Relaxed surfaces of Be2GeS4 (I-4)

Miller indices refer to the conventional cell with roughly a = 5.0 Å, c = 9.5 Å. A slab's termination, or an adsorbate's site, needn't be the most stable one. Unless it was free, the lattice is the bulk crystal's, which may come from another functional.

A (112) slab (8 Be, 4 Ge and 16 S atoms), relaxed in r2SCAN with the first 14 atoms held:
28
Lattice="6.098 0 0 0 7.0037 0 0 0 23.2592" pbc="T T F"
S 3.144 1.736 9.837
S 6.08 3.565 9.817
S 6.063 6.94 9.841
S 3.071 5.268 9.94
Be 4.087 0 10.575
Ge 1.038 1.751 10.575
Be 1.038 5.253 10.575
S 4.069 0.063 12.684
S 4.052 3.439 12.708
S 1.133 5.238 12.704
S 1.06 1.766 12.807
Be 5.125 1.751 13.442
Be 2.076 3.502 13.442
Ge 5.125 5.253 13.442
S 4.934 4.56 6.642
S 2.441 0.093 6.676
S 4.879 2.442 6.692
S 1.919 3.45 6.931
Be 3.051 1.814 7.688
Ge 2.984 5.272 7.692
Be 0.141 3.443 7.828
S 5.23 1.827 15.516
S 2.069 3.66 15.54
S 5.102 5.345 15.691
Be 3.025 5.407 15.816
Be 0.047 0.115 15.872
S 2.013 0.063 16.215
Ge 3.271 2.073 16.836

A (112) slab (8 Be, 4 Ge and 16 S atoms), relaxed in r2SCAN with the first 7 atoms held:
28
Lattice="6.098 0 0 0 7.0037 0 0 0 25.491" pbc="T T F"
S 4.069 0.063 12.684
S 4.052 3.439 12.708
S 1.133 5.238 12.704
S 1.06 1.766 12.807
Be 5.125 1.751 13.442
Be 2.076 3.502 13.442
Ge 5.125 5.253 13.442
S 2.358 0.017 6.689
S 5.173 4.934 6.782
S 2.02 3.383 6.945
Ge 3.203 5.244 7.668
Be 2.623 1.593 7.831
Be 0.263 3.829 7.858
S 3.134 1.718 9.828
S 6.059 6.963 9.784
S 6.073 3.568 9.851
S 3.075 5.245 9.937
Ge 1.037 1.745 10.592
Be 1.056 5.282 10.562
Be 4.078 6.963 10.559
S 5.24 1.824 15.516
S 2.056 3.631 15.542
S 5.128 5.312 15.701
Be 0.03 0.095 15.928
Be 3.067 5.348 15.907
S 2.029 0.038 16.104
Ge 3.242 2.004 16.66
S 3.514 2.368 18.645

A (103) slab (8 Be, 4 Ge and 16 S atoms), relaxed in r2SCAN with the first 12 atoms held:
28
Lattice="4.9523 0 0 -2.4762 8.9502 0 0 0 24.3566" pbc="T T F"
Ge 2.476 4.177 10.082
S 1.204 5.976 10.439
Be 2.476 7.625 10.772
S 3.769 0.398 11.055
Be 0 2.122 11.463
S 3.749 3.829 11.882
S -1.293 7.236 12.475
Ge 2.476 0.067 12.844
S 1.204 1.865 13.201
Be 2.476 3.514 13.535
S 1.293 5.237 13.818
Be 2.476 6.962 14.225
S 1.011 6.685 6.867
S 4.106 1.304 7.02
Ge 2.149 8.285 7.664
S -1.196 4.475 8.219
Be -0.161 2.709 8.305
Be 0.028 6.181 8.676
S -1.196 7.963 9.111
S 1.237 2.347 9.685
S 1.306 8.704 14.597
S 3.665 3.108 15.181
Ge -0.002 4.905 15.682
S -1.29 6.744 15.963
Be -0.206 8.51 16.026
Be 2.116 2.798 16.629
S 1.501 0.99 17.03
S 1.154 4.426 17.421
